Relaxed surfaces of VPd2Co3 (C2/m)

Miller indices refer to the conventional cell with roughly a = 4.6 Å, b = 7.9 Å, c = 8.6 Å, beta = 100.2°. A slab's termination, or an adsorbate's site, needn't be the most stable one. Unless it was free, the lattice is the bulk crystal's, which may come from another functional.

A (001) slab (12 Co, 8 Pd and 4 V atoms), relaxed in r2SCAN:
24
Lattice="4.5369 0 0 2.2685 3.9791 0 0 0 29.2313" pbc="T T F"
Pd 3.13 1.322 7.292
Pd 5.399 2.657 7.292
V 0.863 0 7.383
Co 3.895 0 9.422
Co 1.589 1.298 9.425
Co 3.858 2.681 9.425
Co 4.625 1.296 11.337
Co 2.357 2.683 11.337
Co 2.321 0 11.352
V 0.872 0 13.408
Pd 3.119 1.309 13.482
Pd 5.388 2.671 13.482
Pd 1.418 1.309 15.749
Pd 3.686 2.671 15.749
V 3.665 0 15.823
Co 2.215 0 17.88
Co 4.448 1.296 17.894
Co 2.18 2.683 17.894
Co 0.642 0 19.809
Co 2.948 1.298 19.807
Co 5.216 2.681 19.807
V 3.674 0 21.848
Pd 1.407 1.322 21.939
Pd 3.675 2.657 21.939

A (010) slab (36 Co, 24 Pd and 12 V atoms), relaxed in r2SCAN:
72
Lattice="4.5369 0 0 -1.1868 16.9394 0 0 0 25.1351" pbc="T T F"
Pd 0.944 1.086 7.11
Pd 0.731 7.384 7.11
Pd 2.619 9.556 7.11
Pd 2.406 15.853 7.11
Co 2.339 3.248 7.731
Co 3.873 5.222 7.731
Co -0.523 11.718 7.731
Co 1.011 13.691 7.731
V 3.259 1.161 8.481
V 2.953 7.309 8.481
V 0.397 9.631 8.481
V 0.091 15.779 8.481
Co 0.067 3.239 8.754
Co 1.608 5.231 8.754
Co 1.742 11.709 8.754
Co 3.284 13.7 8.754
Pd 0.952 1.116 9.814
Pd 0.723 7.354 9.814
Pd 2.627 9.585 9.814
Pd 2.398 15.824 9.814
Co 2.371 3.296 10.042
Co 3.841 5.174 10.042
Co -0.491 11.765 10.042
Co 0.979 13.644 10.042
Pd 3.208 1.114 11.253
Co 0.136 3.265 11.299
Co 1.539 5.205 11.299
Pd 3.004 7.356 11.253
Pd 0.346 9.583 11.253
Co 1.811 11.734 11.299
Co 3.214 13.675 11.299
Pd 0.143 15.826 11.253
V 0.951 1.217 12.568
Co 2.34 3.265 12.568
Co 3.872 5.205 12.568
V 0.724 7.253 12.568
V 2.626 9.687 12.568
Co -0.522 11.735 12.568
Co 1.01 13.674 12.568
V 2.399 15.722 12.568
Co 0.136 3.265 13.836
Co 1.539 5.205 13.836
Co 1.811 11.734 13.836
Co 3.214 13.675 13.836
Pd 3.208 1.114 13.882
Pd 3.004 7.356 13.882
Pd 0.346 9.583 13.882
Pd 0.143 15.826 13.882
Co 2.371 3.296 15.093
Co 3.841 5.174 15.093
Co -0.491 11.765 15.093
Co 0.979 13.644 15.093
Pd 0.952 1.116 15.321
Pd 0.723 7.354 15.321
Pd 2.627 9.585 15.321
Pd 2.398 15.824 15.321
Co 0.067 3.239 16.381
Co 1.608 5.231 16.381
Co 1.742 11.709 16.381
Co 3.284 13.7 16.381
V 3.259 1.161 16.654
V 2.953 7.309 16.654
V 0.397 9.631 16.654
V 0.091 15.779 16.654
Co 2.339 3.248 17.404
Co 3.873 5.222 17.404
Co -0.523 11.718 17.404
Co 1.011 13.691 17.404
Pd 0.944 1.086 18.025
Pd 0.731 7.384 18.025
Pd 2.619 9.556 18.025
Pd 2.406 15.853 18.025
